Relaxed structures: Zr4Pd3Au

In Zr4Pd3Au, every Zr atom was replaced by Sc, Ti, Hf or Ta. Each began in the structure of Zr4Pd3Au, and the atoms and the lattice relaxed within its symmetry.

Zr4Pd3Au (Pm), relaxed in PBEsol:
{"group": "Pm", "cell": {"a": 5.505, "b": 4.403, "c": 6.197, "beta": 90.43}, "sites": [["Au", "1b", 0.9924, 0.5, 0.716], ["Pd", "1a", 0.2894, 0, 0.6219], ["Pd", "1a", 0.4915, 0, 0.1195], ["Pd", "1b", 0.7897, 0.5, 0.2189], ["Zr", "1a", 0.0025, 0, 0.0055], ["Zr", "1a", 0.7698, 0, 0.4953], ["Zr", "1b", 0.2844, 0.5, 0.3374], ["Zr", "1b", 0.5001, 0.5, 0.8417]]}

Zr4Pd3Au (Pm), relaxed in r2SCAN+D3(BJ)-ATM:
{"group": "Pm", "cell": {"a": 5.507, "b": 4.402, "c": 6.324, "beta": 90.01}, "sites": [["Au", "1b", 0.9875, 0.5, 0.2838], ["Pd", "1a", 0.2937, 0, 0.3783], ["Pd", "1a", 0.4884, 0, 0.8778], ["Pd", "1b", 0.7929, 0.5, 0.7839], ["Zr", "1a", 0.002, 0, 0.9969], ["Zr", "1a", 0.774, 0, 0.5093], ["Zr", "1b", 0.2859, 0.5, 0.6593], ["Zr", "1b", 0.4955, 0.5, 0.1543]]}

Zr4Pd3Au (Pm), relaxed in HSE06:
{"group": "Pm", "cell": {"a": 5.488, "b": 4.436, "c": 6.33, "beta": 90.4}, "sites": [["Au", "1b", 0.9861, 0.5, 0.2855], ["Pd", "1a", 0.294, 0, 0.3769], ["Pd", "1a", 0.4879, 0, 0.8752], ["Pd", "1b", 0.7939, 0.5, 0.7866], ["Zr", "1a", 0.7776, 0, 0.5116], ["Zr", "1a", 0.999, 0, 0.9989], ["Zr", "1b", 0.29, 0.5, 0.6577], ["Zr", "1b", 0.4913, 0.5, 0.1512]]}

Sc4Pd3Au (Pm), relaxed in PBEsol:
{"group": "Pm", "cell": {"a": 5.229, "b": 4.487, "c": 6.29, "beta": 90.53}, "sites": [["Au", "1b", 0.9823, 0.5, 0.7079], ["Pd", "1a", 0.301, 0, 0.6305], ["Pd", "1a", 0.4789, 0, 0.1279], ["Pd", "1b", 0.8007, 0.5, 0.2099], ["Sc", "1a", 0.7832, 0, 0.485], ["Sc", "1a", 0.9908, 0, 0.9915], ["Sc", "1b", 0.2929, 0.5, 0.3491], ["Sc", "1b", 0.4901, 0.5, 0.8547]]}

Sc4Pd3Au (Pm), relaxed in r2SCAN+D3(BJ)-ATM:
{"group": "Pm", "cell": {"a": 5.221, "b": 4.505, "c": 6.371, "beta": 90.56}, "sites": [["Au", "1b", 0.9805, 0.5, 0.7073], ["Pd", "1a", 0.3032, 0, 0.6309], ["Pd", "1a", 0.4767, 0, 0.1293], ["Pd", "1b", 0.8025, 0.5, 0.2087], ["Sc", "1a", 0.7855, 0, 0.4829], ["Sc", "1a", 0.989, 0, 0.9889], ["Sc", "1b", 0.2943, 0.5, 0.3515], ["Sc", "1b", 0.4883, 0.5, 0.8569]]}

Sc4Pd3Au (Pm), relaxed in HSE06:
{"group": "Pm", "cell": {"a": 5.22, "b": 4.572, "c": 6.393, "beta": 90.62}, "sites": [["Au", "1b", 0.9826, 0.5, 0.7063], ["Pd", "1a", 0.2999, 0, 0.6318], ["Pd", "1a", 0.4788, 0, 0.1298], ["Pd", "1b", 0.8016, 0.5, 0.208], ["Sc", "1a", 0.7841, 0, 0.4836], ["Sc", "1a", 0.9895, 0, 0.9885], ["Sc", "1b", 0.2943, 0.5, 0.3512], ["Sc", "1b", 0.4891, 0.5, 0.8572]]}

Ti4Pd3Au (Pm), spin-polarized, relaxed in PBEsol:
{"group": "Pm", "cell": {"a": 5.068, "b": 4.464, "c": 5.477, "beta": 90.26}, "sites": [["Au", "1b", 0.7528, 0.5, 0.0126], ["Pd", "1a", 0.0859, 0, 0.509], ["Pd", "1a", 0.5849, 0, 0.2688], ["Pd", "1b", 0.2509, 0.5, 0.7699], ["Ti", "1a", 0.0424, 0, 0.0144], ["Ti", "1a", 0.5329, 0, 0.7558], ["Ti", "1b", 0.3014, 0.5, 0.2728], ["Ti", "1b", 0.8051, 0.5, 0.5166]]}

Ti4Pd3Au (Pm), spin-polarized, relaxed in r2SCAN+D3(BJ)-ATM:
{"group": "Pm", "cell": {"a": 5.025, "b": 4.522, "c": 5.535, "beta": 90.66}, "sites": [["Au", "1b", 0.2476, 0.5, 0.007], ["Pd", "1a", 0.4142, 0, 0.2742], ["Pd", "1a", 0.9209, 0, 0.5209], ["Pd", "1b", 0.74, 0.5, 0.7601], ["Ti", "1a", 0.4655, 0, 0.7642], ["Ti", "1a", 0.9384, 0, 0.0218], ["Ti", "1b", 0.1958, 0.5, 0.5067], ["Ti", "1b", 0.7212, 0.5, 0.2651]]}

Ti4Pd3Au (Pm), spin-polarized, relaxed in HSE06 (doubtful):
{"group": "Pm", "cell": {"a": 5.034, "b": 4.57, "c": 5.536, "beta": 91.78}, "sites": [["Au", "1b", 0.2464, 0.5, 0.0038], ["Pd", "1a", 0.4133, 0, 0.2772], ["Pd", "1a", 0.927, 0, 0.5276], ["Pd", "1b", 0.733, 0.5, 0.7511], ["Ti", "1a", 0.4722, 0, 0.7744], ["Ti", "1a", 0.937, 0, 0.0265], ["Ti", "1b", 0.1917, 0.5, 0.5012], ["Ti", "1b", 0.7231, 0.5, 0.2581]]}

Hf4Pd3Au (Pm), relaxed in PBEsol:
{"group": "Pm", "cell": {"a": 5.451, "b": 4.389, "c": 6.159, "beta": 90.23}, "sites": [["Au", "1b", 0.9873, 0.5, 0.7147], ["Hf", "1a", 0.0016, 0, 0.0056], ["Hf", "1a", 0.7716, 0, 0.4943], ["Hf", "1b", 0.288, 0.5, 0.3382], ["Hf", "1b", 0.4957, 0.5, 0.843], ["Pd", "1a", 0.2926, 0, 0.623], ["Pd", "1a", 0.489, 0, 0.1209], ["Pd", "1b", 0.7941, 0.5, 0.2167]]}

Hf4Pd3Au (Pm), relaxed in r2SCAN+D3(BJ)-ATM:
{"group": "Pm", "cell": {"a": 5.452, "b": 4.394, "c": 6.244, "beta": 90.13}, "sites": [["Au", "1b", 0.9819, 0.5, 0.2853], ["Hf", "1a", 0.0006, 0, 0.9965], ["Hf", "1a", 0.7766, 0, 0.5095], ["Hf", "1b", 0.2906, 0.5, 0.6588], ["Hf", "1b", 0.4902, 0.5, 0.1536], ["Pd", "1a", 0.2966, 0, 0.3771], ["Pd", "1a", 0.486, 0, 0.877], ["Pd", "1b", 0.7973, 0.5, 0.7858]]}

Hf4Pd3Au (Pm), relaxed in HSE06:
{"group": "Pm", "cell": {"a": 5.452, "b": 4.418, "c": 6.3, "beta": 90.08}, "sites": [["Au", "1b", 0.9808, 0.5, 0.288], ["Hf", "1a", 0.7807, 0, 0.5122], ["Hf", "1a", 0.9955, 0, 0.9999], ["Hf", "1b", 0.296, 0.5, 0.6558], ["Hf", "1b", 0.4868, 0.5, 0.1505], ["Pd", "1a", 0.2969, 0, 0.3746], ["Pd", "1a", 0.4847, 0, 0.8754], ["Pd", "1b", 0.7984, 0.5, 0.7872]]}

Ta4Pd3Au (Pm), relaxed in PBEsol:
{"group": "Pm", "cell": {"a": 5.306, "b": 4.566, "c": 5.448, "beta": 92.15}, "sites": [["Au", "1b", 0.6797, 0.5, 0.9362], ["Pd", "1a", 0.045, 0, 0.5672], ["Pd", "1a", 0.6209, 0, 0.2193], ["Pd", "1b", 0.175, 0.5, 0.8362], ["Ta", "1a", 0.1023, 0, 0.0679], ["Ta", "1a", 0.5283, 0, 0.7067], ["Ta", "1b", 0.3518, 0.5, 0.3734], ["Ta", "1b", 0.8534, 0.5, 0.413]]}

Ta4Pd3Au (Pm), relaxed in r2SCAN+D3(BJ)-ATM:
{"group": "Pm", "cell": {"a": 5.332, "b": 4.593, "c": 5.45, "beta": 92.41}, "sites": [["Au", "1b", 0.6748, 0.5, 0.932], ["Pd", "1a", 0.0431, 0, 0.5695], ["Pd", "1a", 0.6238, 0, 0.2175], ["Pd", "1b", 0.1702, 0.5, 0.8402], ["Ta", "1a", 0.1057, 0, 0.0709], ["Ta", "1a", 0.5276, 0, 0.7037], ["Ta", "1b", 0.3543, 0.5, 0.3772], ["Ta", "1b", 0.8569, 0.5, 0.4089]]}

Ta4Pd3Au (Pm), relaxed in HSE06:
{"group": "Pm", "cell": {"a": 5.33, "b": 4.601, "c": 5.466, "beta": 92.57}, "sites": [["Au", "1b", 0.6747, 0.5, 0.9343], ["Pd", "1a", 0.0457, 0, 0.567], ["Pd", "1a", 0.6239, 0, 0.2178], ["Pd", "1b", 0.1701, 0.5, 0.8398], ["Ta", "1a", 0.1027, 0, 0.0669], ["Ta", "1a", 0.5293, 0, 0.7052], ["Ta", "1b", 0.3541, 0.5, 0.3775], ["Ta", "1b", 0.8559, 0.5, 0.4115]]}

Ti4Pd3Au (Pm), held on the lattice of Zr4Pd3Au, relaxed in r2SCAN:
{"group": "Pm", "cell": {"a": 5.515, "b": 4.409, "c": 6.363, "beta": 90.01}, "sites": [["Au", "1b", 0.9778, 0.5, 0.708], ["Pd", "1a", 0.3081, 0, 0.6295], ["Pd", "1a", 0.4755, 0, 0.1321], ["Pd", "1b", 0.8019, 0.5, 0.2044], ["Ti", "1a", 0.0067, 0, 0.0072], ["Ti", "1a", 0.769, 0, 0.4859], ["Ti", "1b", 0.292, 0.5, 0.3411], ["Ti", "1b", 0.4889, 0.5, 0.8482]]}

Ti4Pd3Au (Pm), held on the lattice of Zr4Pd3Au, relaxed in PBEsol:
{"group": "Pm", "cell": {"a": 5.506, "b": 4.403, "c": 6.197, "beta": 90.43}, "sites": [["Au", "1b", 0.9833, 0.5, 0.7083], ["Pd", "1a", 0.3023, 0, 0.6297], ["Pd", "1a", 0.4816, 0, 0.1291], ["Pd", "1b", 0.7963, 0.5, 0.2076], ["Ti", "1a", 0.0064, 0, 0.008], ["Ti", "1a", 0.767, 0, 0.4895], ["Ti", "1b", 0.2896, 0.5, 0.3386], ["Ti", "1b", 0.4934, 0.5, 0.8456]]}

Ti4Pd3Au (Pm), held on the lattice of Zr4Pd3Au, relaxed in r2SCAN+D3(BJ)-ATM:
{"group": "Pm", "cell": {"a": 5.508, "b": 4.403, "c": 6.324, "beta": 90.01}, "sites": [["Au", "1b", 0.978, 0.5, 0.2915], ["Pd", "1a", 0.3074, 0, 0.3709], ["Pd", "1a", 0.4761, 0, 0.8685], ["Pd", "1b", 0.8017, 0.5, 0.7952], ["Ti", "1a", 0.0066, 0, 0.9927], ["Ti", "1a", 0.7695, 0, 0.5135], ["Ti", "1b", 0.291, 0.5, 0.6594], ["Ti", "1b", 0.4896, 0.5, 0.1522]]}

Ti4Pd3Au (Pm), held on the lattice of Zr4Pd3Au, relaxed in HSE06:
{"group": "Pm", "cell": {"a": 5.482, "b": 4.439, "c": 6.333, "beta": 90.37}, "sites": [["Au", "1b", 0.9772, 0.5, 0.2902], ["Pd", "1a", 0.3048, 0, 0.374], ["Pd", "1a", 0.4777, 0, 0.8714], ["Pd", "1b", 0.7994, 0.5, 0.7927], ["Ti", "1a", 0.7794, 0, 0.5168], ["Ti", "1a", 0.9962, 0, 0.9972], ["Ti", "1b", 0.3074, 0.5, 0.6539], ["Ti", "1b", 0.4779, 0.5, 0.1473]]}
